Relaxed structures: Fm-3m Al(110) on P-3m1 Mg3Nb6O11(10-10)

8 cells of Al(110) on 2 of Mg3Nb6O11(10-10), with [3-3-2] along [1-21-3]; the film is strained by +3.0% and −2.6% in the plane and +0.4% along its normal. The learned potential PET-MAD placed the film on the substrate, for up to three pairs of terminations. DFT then relaxed up to 6 Å on each side of the interface, with the rest of the substrate held and the rest of the film rigid, and the same atoms of each slab alone.

The interface (Al72Mg30Nb60O110), relaxed in r2SCAN+rVV10:
272
Lattice="6.0312 7.4452 0 -6.0312 7.4452 0 0 0 51.84" pbc="T T F"
O -1.207 3.696 6.653
O -1.207 11.141 6.653
Nb -0.06 2.555 7.641
O -3.031 5.991 7.574
O 3 5.991 7.574
Nb -0.06 10.001 7.641
O 0.068 6.155 7.729
O 0.068 13.6 7.729
Mg -2.997 7.861 7.779
Mg 3.034 7.861 7.779
Nb -1.358 4.863 8.306
Nb -1.358 12.308 8.306
O -4.588 8.73 8.377
O -1.39 8.705 8.434
O 1.443 8.73 8.377
O 4.641 8.705 8.434
Nb 1.466 4.984 8.493
Nb 1.466 12.429 8.493
O -2.988 3.733 9.224
O -2.988 11.178 9.224
Mg -6.021 7.451 9.294
Mg 0.011 7.451 9.294
Nb -1.372 2.612 10.047
Nb 1.42 2.619 10.033
Nb -1.372 10.057 10.047
Nb 1.42 10.065 10.033
O -4.59 6.153 10.12
O -1.413 6.17 10.055
O 1.441 6.153 10.12
O 4.618 6.17 10.055
O 0.022 1.3 10.886
Nb -0.021 4.863 10.871
O 0.022 8.745 10.886
Nb -0.021 12.308 10.871
Mg -2.964 6.892 11.04
Mg 3.067 6.892 11.04
O -3.002 8.858 10.968
O 3.03 8.858 10.968
O -1.519 3.724 11.854
O 1.503 3.713 11.861
O -1.519 11.169 11.854
O 1.503 11.159 11.861
Mg 0 0.567 12.744
O 0 6.053 12.744
Mg 0 8.012 12.744
O 0 13.498 12.744
O -3.016 6.161 12.854
O 3.016 6.161 12.854
Nb -3.016 10.026 12.871
Nb 3.016 10.026 12.871
Nb -1.618 4.864 13.678
Nb 1.618 4.864 13.678
O -4.428 8.729 13.669
O -1.603 8.729 13.669
O 1.603 8.729 13.669
O 4.428 8.729 13.669
Nb -1.618 12.309 13.678
Nb 1.618 12.309 13.678
O 0 3.723 14.485
Mg -3.016 7.445 14.485
Mg 3.016 7.445 14.485
O 0 11.168 14.485
Nb -1.618 2.581 15.292
Nb 1.618 2.581 15.292
O -4.428 6.161 15.3
O -1.603 6.161 15.3
O 1.603 6.161 15.3
O 4.428 6.161 15.3
Nb -1.618 10.026 15.292
Nb 1.618 10.026 15.292
Nb -3.016 4.864 16.099
Nb 3.016 4.864 16.099
O -3.016 8.729 16.116
O 3.016 8.729 16.116
O 0 1.393 16.226
Mg 0 6.878 16.226
O 0 8.838 16.226
Mg 0 14.324 16.226
O -1.508 3.723 17.096
O 1.508 3.723 17.096
O -1.508 11.168 17.096
O 1.508 11.168 17.096
O -3.016 6.052 17.967
O 3.016 6.053 17.967
Mg -3.016 8.012 17.967
Mg 3.016 8.012 17.967
Nb 0 2.581 18.094
O 0 6.161 18.077
Nb 0 10.026 18.094
O 0 13.606 18.077
Nb -1.397 4.864 18.901
Nb 1.398 4.864 18.901
O -4.619 8.729 18.893
O -1.413 8.729 18.893
O 1.412 8.729 18.893
O 4.619 8.729 18.893
Nb -1.398 12.309 18.901
Nb 1.397 12.309 18.901
Mg 0 0 19.708
O -3.016 3.723 19.708
O 3.016 3.723 19.708
Mg 0 7.445 19.708
Nb -1.397 2.581 20.515
Nb 1.397 2.581 20.515
O -4.619 6.161 20.524
O -1.413 6.161 20.524
O 1.413 6.161 20.524
O 4.619 6.161 20.524
Nb -1.397 10.026 20.515
Nb 1.397 10.026 20.515
O 0 1.284 21.339
Nb 0 4.864 21.322
O 0 8.729 21.339
Nb 0 12.309 21.322
Mg -3.016 6.878 21.449
Mg 3.016 6.878 21.449
O -3.016 8.838 21.449
O 3.016 8.838 21.449
O -1.508 3.723 22.32
O 1.508 3.723 22.32
O -1.508 11.168 22.32
O 1.508 11.168 22.32
Mg 0 0.567 23.19
O 0 6.053 23.19
Mg 0 8.012 23.19
O 0 13.498 23.19
O -3.016 6.161 23.3
O 3.016 6.161 23.3
Nb -3.016 10.026 23.318
Nb 3.016 10.026 23.318
Nb -1.618 4.864 24.125
Nb 1.618 4.864 24.125
O -4.428 8.729 24.116
O -1.603 8.729 24.116
O 1.603 8.729 24.116
O 4.428 8.729 24.116
Nb -1.618 12.309 24.125
Nb 1.618 12.309 24.125
O 0 3.723 24.931
Mg -3.016 7.445 24.931
Mg 3.016 7.445 24.931
O 0 11.168 24.931
Nb -1.618 2.581 25.738
Nb 1.618 2.581 25.738
O -4.428 6.161 25.747
O -1.603 6.161 25.747
O 1.603 6.161 25.747
O 4.428 6.161 25.747
Nb -1.618 10.026 25.738
Nb 1.618 10.026 25.738
Nb -3.016 4.864 26.545
Nb 3.016 4.864 26.545
O -3.016 8.729 26.562
O 3.016 8.729 26.562
O 0 1.393 26.672
Mg 0 6.878 26.672
O 0 8.838 26.672
Mg 0 14.324 26.672
O -1.49 3.743 27.521
O 1.519 3.73 27.536
O -1.49 11.142 27.538
O 1.517 11.154 27.57
O -3.038 6.044 28.434
O 3.013 6.035 28.413
Mg -3.021 8.024 28.409
Mg 2.99 8.014 28.409
Nb 0.033 2.588 28.517
O 0.019 6.161 28.512
O -0.02 13.577 28.505
Nb 0.023 10.008 28.592
Nb -1.38 4.894 29.318
O -4.635 8.718 29.327
O 4.611 8.756 29.278
Nb -1.41 12.282 29.337
Nb 1.417 4.845 29.363
O -1.423 8.728 29.363
O 1.42 8.746 29.41
Nb 1.364 12.318 29.398
Mg -0.017 7.45 30.135
Mg 5.973 7.461 30.133
O -3.005 11.095 30.076
O -3.039 3.774 30.197
Nb -1.409 2.665 30.83
O -1.382 6.138 30.944
O -4.705 6.225 30.902
O 1.384 6.224 30.875
O 4.567 6.158 30.885
Nb 1.385 2.577 31
Nb -1.426 10.037 31.026
Nb 1.392 10.078 31.093
Mg -3.037 6.783 31.727
Mg 2.961 6.904 31.739
O -0.13 1.313 31.793
Nb 0.101 4.856 31.821
O -0.062 8.629 31.814
O 3.207 8.846 31.903
Nb -0.081 12.351 31.897
O -3.093 8.736 32.015
O -1.803 11.327 32.555
O -1.344 3.406 32.802
Al 4.598 8.91 33.18
Al 2.628 4.151 33.34
Al 0.065 8.217 33.578
Al -3.443 8.704 33.812
Al 1.061 10.716 33.977
Al -4.296 5.956 34.114
Al -0.988 4.299 34.318
Al 3.808 6.591 34.353
Al 1.081 6.008 34.658
Al -1.867 6.819 35.157
Al 0.173 0.442 35.272
Al 1.102 3.055 35.312
Al 2.386 8.687 35.323
Al -1.343 9.765 35.318
Al -0.453 12.45 35.43
Al -3.083 4.08 35.656
Al 3.126 4.348 36.497
Al -1.281 2.353 36.656
Al 0.22 7.799 36.732
Al -3.49 8.716 36.737
Al -0.453 5.098 36.838
Al -4.323 6.099 36.853
Al 4.008 6.98 36.893
Al 0.859 10.536 36.885
Al 0.234 0.473 38.221
Al 1.034 3.218 38.184
Al 1.745 6.024 38.215
Al -2.002 6.926 38.216
Al 2.492 8.806 38.219
Al -1.365 9.746 38.193
Al -0.552 12.52 38.233
Al -2.792 4.152 38.285
Al -1.28 2.299 39.665
Al 3.243 4.161 39.665
Al -0.526 5.091 39.665
Al -4.296 6.022 39.665
Al 3.997 6.952 39.665
Al 0.228 7.883 39.665
Al -3.542 8.814 39.665
Al 0.982 10.675 39.665
Al 0.229 0.434 41.098
Al 0.983 3.226 41.098
Al -2.786 4.157 41.098
Al 1.737 6.018 41.098
Al -2.032 6.949 41.098
Al 2.491 8.81 41.098
Al -1.279 9.741 41.098
Al -0.525 12.533 41.098
Al -1.281 2.294 42.48
Al 3.242 4.156 42.48
Al -0.527 5.086 42.48
Al -4.297 6.017 42.48
Al 3.996 6.948 42.48
Al 0.227 7.878 42.48
Al -3.543 8.809 42.48
Al 0.981 10.67 42.48
Al 0.226 0.43 43.947
Al 0.98 3.222 43.947
Al -2.789 4.152 43.947
Al 1.734 6.014 43.947
Al -2.035 6.944 43.947
Al 2.488 8.806 43.947
Al -1.281 9.736 43.947
Al -0.528 12.528 43.947
Al -1.284 2.291 45.275
Al 3.24 4.152 45.275
Al -0.53 5.083 45.275
Al -4.299 6.013 45.275
Al 3.994 6.944 45.275
Al 0.224 7.875 45.275
Al -3.545 8.805 45.275
Al 0.978 10.667 45.275

The strained slab of Fm-3m Al(110) alone (Al72), relaxed in r2SCAN+rVV10:
72
Lattice="6.0312 7.4452 0 -6.0312 7.4452 0 0 0 25.6" pbc="T T F"
Al -1.263 2.304 7.081
Al 3.261 4.165 7.081
Al -0.509 5.096 7.081
Al -4.278 6.027 7.081
Al 4.015 6.957 7.081
Al 0.245 7.888 7.081
Al -3.524 8.819 7.081
Al 0.999 10.68 7.081
Al 0.245 0.443 8.453
Al 0.999 3.235 8.453
Al -2.77 4.165 8.453
Al 1.753 6.027 8.453
Al -2.017 6.957 8.453
Al 2.507 8.819 8.453
Al -1.263 9.749 8.453
Al -0.509 12.541 8.453
Al -1.262 2.304 9.897
Al 3.261 4.166 9.897
Al -0.509 5.096 9.897
Al -4.278 6.027 9.897
Al 4.015 6.958 9.897
Al 0.245 7.888 9.897
Al -3.524 8.819 9.897
Al 0.999 10.68 9.897
Al 0.246 0.443 11.342
Al 1 3.235 11.342
Al -2.77 4.166 11.342
Al 1.753 6.027 11.342
Al -2.016 6.958 11.342
Al 2.507 8.819 11.342
Al -1.262 9.75 11.342
Al -0.508 12.542 11.342
Al -1.262 2.305 12.793
Al 3.261 4.166 12.793
Al -0.508 5.097 12.793
Al -4.278 6.028 12.793
Al 4.015 6.958 12.793
Al 0.246 7.889 12.793
Al -3.524 8.82 12.793
Al 1 10.681 12.793
Al 0.247 0.44 14.226
Al 1.001 3.232 14.226
Al -2.768 4.163 14.226
Al 1.755 6.024 14.226
Al -2.014 6.955 14.226
Al 2.509 8.816 14.226
Al -1.261 9.747 14.226
Al -0.507 12.539 14.226
Al -1.263 2.3 15.608
Al 3.26 4.162 15.608
Al -0.509 5.092 15.608
Al -4.279 6.023 15.608
Al 4.014 6.954 15.608
Al 0.245 7.884 15.608
Al -3.525 8.815 15.608
Al 0.999 10.676 15.608
Al 0.244 0.436 17.076
Al 0.998 3.228 17.076
Al -2.771 4.158 17.076
Al 1.752 6.02 17.076
Al -2.017 6.95 17.076
Al 2.506 8.812 17.076
Al -1.263 9.742 17.076
Al -0.51 12.534 17.076
Al -1.266 2.297 18.403
Al 3.258 4.158 18.403
Al -0.512 5.089 18.403
Al -4.281 6.019 18.403
Al 4.012 6.95 18.403
Al 0.242 7.881 18.403
Al -3.527 8.811 18.403
Al 0.996 10.673 18.403
